Relaxed surfaces of Li2B6O9F2 (Cc)

Miller indices refer to the conventional cell with roughly a = 4.9 Å, b = 16.3 Å, c = 10.2 Å, beta = 92.2°. A slab's termination, or an adsorbate's site, needn't be the most stable one. Unless it was free, the lattice is the bulk crystal's, which may come from another functional.

A (11-1) slab (36 B, 12 F, 12 Li and 54 O atoms), relaxed in r2SCAN with the first 49 atoms held:
114
Lattice="8.4447 0 0 -1.2769 10.9013 0 0 0 27.4688" pbc="T T F"
O -0.027 2.569 11.264
F 3.848 4.349 11.276
B 4.092 1.006 11.363
B 6.591 5.655 11.448
O 2.695 10.548 11.404
O 5.331 6.147 11.637
O 0.718 0.316 11.685
B -0.064 3.985 11.68
F 6.419 9.42 11.715
B 0.673 1.621 11.947
O 6.996 4.423 11.867
B 4.247 5.344 12.202
O 4.881 1.673 12.258
O 3.448 8.502 12.39
O 3.097 6.121 12.511
B 2.722 7.386 12.683
B 2.965 9.866 12.684
O 1.477 1.979 13.04
O 0.609 4.188 12.987
O 1.422 7.498 13.2
B 5.497 0.991 13.285
F 4.697 4.682 13.38
O 1.701 9.841 13.46
O 3.936 10.579 13.515
B 1.383 3.244 13.561
B 0.967 8.72 13.622
Li 6.257 3.716 13.668
O 6.351 1.73 14.052
Li 1.601 0.337 14.178
Li 1.1 5.804 14.215
O -0.23 8.852 14.251
F 8.161 0.318 14.592
O 2.041 3.593 14.698
B 7.356 7.903 14.742
O -0.716 6.601 14.918
B 7.148 1.148 15.132
O 6.102 8.331 15.078
O 7.043 4.387 15.51
F 2.473 6.167 15.522
Li 3.802 9.943 15.482
B 2.717 2.823 15.609
O 2.597 1.464 15.65
B 5.216 7.473 15.694
O 7.788 2.134 15.931
B 7.006 5.803 15.926
O 3.956 7.964 15.883
F 6.321 0.336 15.961
O 5.621 6.24 16.113
B 7.743 3.438 16.193
F 6.14 3.321 6.82
O 4.63 4.932 7.494
B 5.787 4.288 7.643
O 3.326 9.442 7.71
O 4.49 7.287 7.826
B 4.039 6.051 8.039
B 3.215 10.675 8.264
O 3.251 0.321 8.485
B 4.02 8.47 8.525
F 6.626 4.549 8.651
O 5.637 0.386 8.766
O 2.884 5.796 8.797
O 1.791 2.217 8.898
B 2.804 1.445 9.215
O 5.123 9.073 9.293
B 5.304 10.423 9.285
Li 0.034 1.86 9.359
B 2.328 6.908 9.398
O 3.006 8.058 9.562
Li 2.345 3.9 9.812
O 1.045 6.945 9.837
O 7.677 0.078 9.879
Li 1.601 9.479 9.955
F -0.251 9.469 10.238
O 3.485 1.745 10.41
B 0.238 6.039 10.431
O 0.648 4.763 10.67
O 7.462 6.506 10.824
B 7.202 10.279 10.862
Li 5.117 8.154 11.115
O 3.553 3.449 16.511
B 2.88 7.154 16.458
O 2.046 10.275 16.569
O 1.744 7.897 16.848
B 2.884 0.735 16.888
Li 4.458 5.062 17.097
B 1.414 9.172 17.053
O 7.64 6.003 17.254
O -0.08 3.763 17.417
B 4.211 2.697 17.496
F 3.367 6.433 17.597
O 1.643 0.757 17.698
O 3.935 1.389 17.67
O 0.158 9.292 17.678
Li -0.182 1.828 18.039
B -0.461 4.942 18.029
B -0.303 10.534 17.996
O 5.096 3.422 18.219
Li -0.343 7.581 18.379
O 6.909 10.707 18.574
B 6.039 9.751 19.035
F 6.884 2.251 19.215
Li 4.397 0.389 19.307
O 6.491 8.456 19.258
O 4.762 10.083 19.268
O -0.563 5.071 19.382
B 5.688 2.974 19.513
O 2.522 9.458 19.523
B 3.754 9.089 19.641
B 5.626 7.564 19.938
F 4.825 2.059 20.15
B 6.649 5.186 20.05
O 4.326 7.882 20.097
O 5.907 4.111 20.328
O 6.193 6.429 20.401

A (010) slab (24 B, 8 F, 8 Li and 36 O atoms), relaxed in r2SCAN with the first 44 atoms held:
76
Lattice="4.8187 0 0 0.343 10.0218 0 0 0 31.4257" pbc="T T F"
O 2.576 1.337 11.362
B 3.538 0.38 11.55
Li 2.923 3.294 11.595
Li 0.685 8.305 11.737
B 1.3 5.391 11.782
O 0.338 6.348 11.97
O 4.484 0.506 12.518
O 1.371 4.297 12.569
O 4.361 2.838 13.061
B 4.287 6.248 13.068
O 3.552 7.344 13.24
B 4.803 1.572 13.318
F 1.581 8.486 13.437
B 0.335 3.969 13.58
O 4.243 5.107 13.812
B 2.658 7.936 14.174
O 0.8 1.311 14.384
O 1.06 3.64 14.809
F 3.318 9.008 14.84
Li 2.591 4.999 15.124
B 1.271 2.342 15.168
O 2.154 6.976 15.155
O 1.983 1.965 16.271
B 1.443 7.353 16.258
Li 2.763 10.01 16.302
F 3.147 3.997 16.586
O 1.232 8.651 16.617
O 0.971 6.322 17.041
B 2.487 2.925 17.252
O 4.072 0.096 17.614
B 0.507 8.98 17.846
F 1.41 3.475 17.988
B 4.975 6.583 18.108
O 3.381 2.333 18.185
B 4.116 1.237 18.358
O 4.533 7.849 18.364
O 4.655 5.517 18.908
O 1.543 9.308 18.857
O 0.166 1.337 19.455
B 1.129 0.38 19.644
Li 0.514 3.294 19.688
Li 3.095 8.305 19.831
B 3.709 5.391 19.876
O 2.747 6.348 20.064
O 4.915 6.987 7.265
Li 4.463 5.313 7.526
F 0.525 3.519 8.131
B 4.085 7.393 8.174
O 3.645 8.628 8.553
O 3.475 6.262 8.982
B 0.122 2.939 9.266
O 1.678 0.032 9.561
F 3.688 3.252 9.623
B 2.957 8.912 9.737
B 2.605 6.535 9.981
O 0.869 2.212 10.061
B 1.711 1.121 10.281
O 2.18 7.777 10.312
O 2.202 5.429 10.76
O 3.949 9.288 10.82
O 3.777 4.278 20.606
O 2.03 0.418 20.666
O 2.009 2.766 21.114
B 1.882 6.131 21.145
B 2.434 1.524 21.445
O 1.041 7.223 21.365
B 2.785 3.901 21.688
F 3.859 8.262 21.803
O 1.849 5.043 21.865
B 0.294 7.95 22.16
O 3.304 1.251 22.444
O 3.474 3.617 22.872
B 3.913 2.382 23.252
F 0.696 8.53 23.294
Li 4.292 0.302 23.899
O 4.743 1.977 24.16

A (13-1) slab (48 B, 16 F, 16 Li and 72 O atoms), relaxed in r2SCAN with the first 67 atoms held:
152
Lattice="10.8514 0 0 -2.9812 10.5632 0 0 0 27.7685" pbc="T T F"
O 6.487 6.752 11.404
O 4.471 7.808 11.423
B 5.007 3.573 11.535
B 7.779 6.176 11.549
O -2.005 7.175 11.509
B 5.869 7.929 11.47
O 6.453 9.157 11.548
F 3.585 0.354 11.666
O 8.945 2.641 11.683
O 0.19 7.914 11.657
B 3.69 8.903 11.682
B 5.673 10.403 11.686
B 2.319 0.975 11.789
B -0.708 6.881 11.822
B 1.528 7.698 11.837
O 2.338 8.803 11.78
O 4.229 10.123 11.884
Li 5.45 0.672 12.049
Li 4.066 5.984 12.14
O 2.014 6.447 12.086
O 1.533 4.108 12.246
F -1.599 10.536 12.174
O -0.3 5.676 12.309
B 1.099 5.452 12.677
O 2.42 1.943 12.824
B 9.215 1.938 12.838
F 7.836 5.455 12.776
O 9.088 0.581 12.872
O 5.099 3.88 12.856
B 2.058 3.193 13.107
Li 9.296 4.681 13.623
O 5.586 1.753 13.85
O 9.564 2.696 13.919
B 5.483 3.112 13.925
F 4.737 6.381 13.905
O 1.164 5.597 14.153
O 2.298 3.534 14.448
Li 5.322 10.283 14.583
O 3.277 7.888 14.814
O 1.261 8.943 14.833
B 1.798 4.708 14.945
O 5.637 8.311 14.919
B 2.659 9.065 14.879
B 4.569 7.312 14.959
O 3.243 10.293 14.958
B 5.445 0.976 15.096
F 0.376 1.49 15.076
O 5.736 3.777 15.093
O 7.832 9.05 15.067
B 0.48 10.039 15.092
B 9.96 2.11 15.199
B 6.933 8.017 15.232
B -1.682 8.834 15.247
O -0.872 9.938 15.19
O 4.001 0.696 15.294
Li 2.24 1.808 15.459
Li 0.856 7.119 15.55
O -1.196 7.583 15.496
F 9.024 1.109 15.584
O 9.175 5.244 15.655
O 7.342 6.811 15.719
B 8.741 6.588 16.087
O -0.79 3.079 16.234
B 6.005 3.074 16.248
F 4.626 6.591 16.186
O 5.879 1.717 16.282
O 1.889 5.015 16.266
O 7.98 3.127 7.182
O -2.492 10.315 7.225
F 0.381 4.308 7.324
O 9.482 1.227 7.521
B -0.053 0.922 7.694
F 3.867 10.214 7.848
B 8.719 2.395 7.928
O 7.548 6.803 7.907
B -1.913 6.961 7.934
O -1.36 8.221 7.944
F 1.646 9.778 7.869
O -1.26 5.8 7.98
Li 0.544 8.108 7.989
Li 7.828 4.656 8.25
B 0.039 5.241 8.266
O 1.062 6.313 8.349
B -2.171 9.418 8.299
B 2.659 10.555 8.288
B 6.792 7.818 8.404
O 3.255 7.012 8.528
O 5.43 7.793 8.465
O 0.712 1.662 8.594
B 2.35 5.973 8.649
B 4.596 6.702 8.569
O 5.042 5.448 8.741
Li 5.803 10.23 8.663
O 4.52 3.108 8.874
O 7.364 8.963 8.855
O 2.746 4.74 9.076
O 5.477 0.948 9.174
O 8.771 2.684 9.334
B 4.172 4.452 9.336
O -1.494 10.105 9.423
B 1.415 0.907 9.497
B 5.127 2.203 9.622
F 0 4.626 9.56
Li 1.435 3.57 10.119
O 8.807 0.598 10.449
O 1.94 1.607 10.543
B 8.842 1.983 10.462
F 7.949 5.253 10.505
O 4.357 4.508 10.819
O 5.459 2.393 10.976
Li -2.363 9.148 11.07
Li 6.052 5.431 16.067
B 9.584 4.301 16.545
O 2.395 2.842 17.173
O 6.388 3.83 17.306
B 2.307 4.208 17.327
F 1.433 7.583 17.327
O 8.794 6.754 17.543
O 9.489 4.54 17.934
Li 4.955 0.832 17.995
O 2.964 0.733 18.211
Li 9.68 2.54 18.277
B 2.246 2.057 18.418
B 8.874 5.687 18.371
O 0.747 1.776 18.516
O 2.573 4.807 18.5
B 1.323 8.338 18.521
O 2.399 9.354 18.51
B -0.571 10.101 18.487
O 9.72 0.454 18.622
B 0.251 0.553 18.61
O 0.021 8.906 18.592
O 4.592 10.119 18.57
F 7.839 2.583 18.705
B 6.58 3.246 18.673
O -1.97 9.978 18.664
B 3.686 9.109 18.802
B 5.923 9.948 18.758
F 5.607 2.264 18.927
Li 8.458 8.118 18.909
O 6.426 8.69 19.102
O 4.173 7.909 19.329
B 5.531 7.681 19.475
O 2.701 2.666 19.582
O 6.467 4.279 19.63
O 8.249 5.876 19.586
F 1.488 7.471 19.614
B 6.899 5.519 19.744
B 2.834 4.03 19.757
Li 2.907 6.277 19.872
O 5.97 6.524 19.972
O 3.11 4.74 20.795

A (021) slab (24 B, 8 F, 8 Li and 36 O atoms), relaxed in r2SCAN with the first 26 atoms held:
76
Lattice="4.8187 0 0 -2.0663 12.8819 0 0 0 26.4782" pbc="T T F"
O 3.126 4.638 11.142
O 3.037 8.127 11.194
O 1.732 0.76 11.328
B 2.051 2.093 11.281
O 1.78 10.146 11.264
B 2.222 9 11.859
Li 0.342 11.423 12.118
B 3.338 3.853 12.236
O 2.866 2.559 12.275
F 0.394 6.032 12.3
O 1.903 8.674 13.152
O 4.049 4.253 13.332
F 1.238 12.631 13.327
B -0.266 5.616 13.492
O -0.005 10.046 13.529
F 3.476 6.507 13.719
O -1.61 11.619 13.891
B 0.957 9.183 13.984
F 0.223 1.037 14.09
B 2.315 12.666 14.246
B -0.874 10.658 14.446
Li -0.333 2.734 14.598
O 0.628 5.742 14.59
Li 2.58 7.435 15.155
O 1.028 8.827 15.283
B 1.363 4.998 15.412
F 1.624 1.368 6.823
O 2.256 4.794 7.036
F 3.445 7.477 7.212
B 3.342 4.148 7.258
B 2.13 0.188 7.387
O -0.473 3.497 7.539
O 0.585 6.332 7.574
O -0.667 12.036 7.589
F 0.527 8.672 7.7
O 3.447 0.438 7.807
Li 0.05 1.769 7.751
B -0.204 7.48 7.942
B 1.473 5.481 8.002
Li -0.01 10.419 8.208
B 2.002 12.643 8.829
O 1.706 11.398 9.235
O 1.752 5.173 9.325
O -0.549 7.45 9.389
O -1.469 9.683 9.424
O 0.077 0.623 9.573
B -1.27 8.459 9.937
B 2.152 4.247 10.211
B 2.593 10.7 10.164
O 1.639 2.971 10.28
B 0.86 0.039 10.545
O -1.232 11.603 10.78
Li -0.84 6.416 10.984
O 1.298 3.647 15.509
O 1.723 12.552 15.555
O -0.918 10.216 15.718
O 2.977 1.926 15.799
B 2.921 0.58 16.087
O 2.263 5.738 16.183
B -0.019 9.231 16.262
B 2.102 2.885 16.505
O -0.792 7.992 16.589
O 1.996 0.059 16.961
B 3.13 5.119 17.068
O 3.044 3.779 17.254
O 1.208 2.252 17.428
O 0.699 9.759 17.438
Li 1.801 11.671 17.406
B 0.996 0.858 17.529
B -0.318 7.156 17.553
O -0.733 5.85 17.705
O 4.695 0.442 18.081
Li 4.209 2.355 18.063
O 0.653 7.584 18.435
B 1.095 8.879 18.383
F 1.97 9.281 19.304
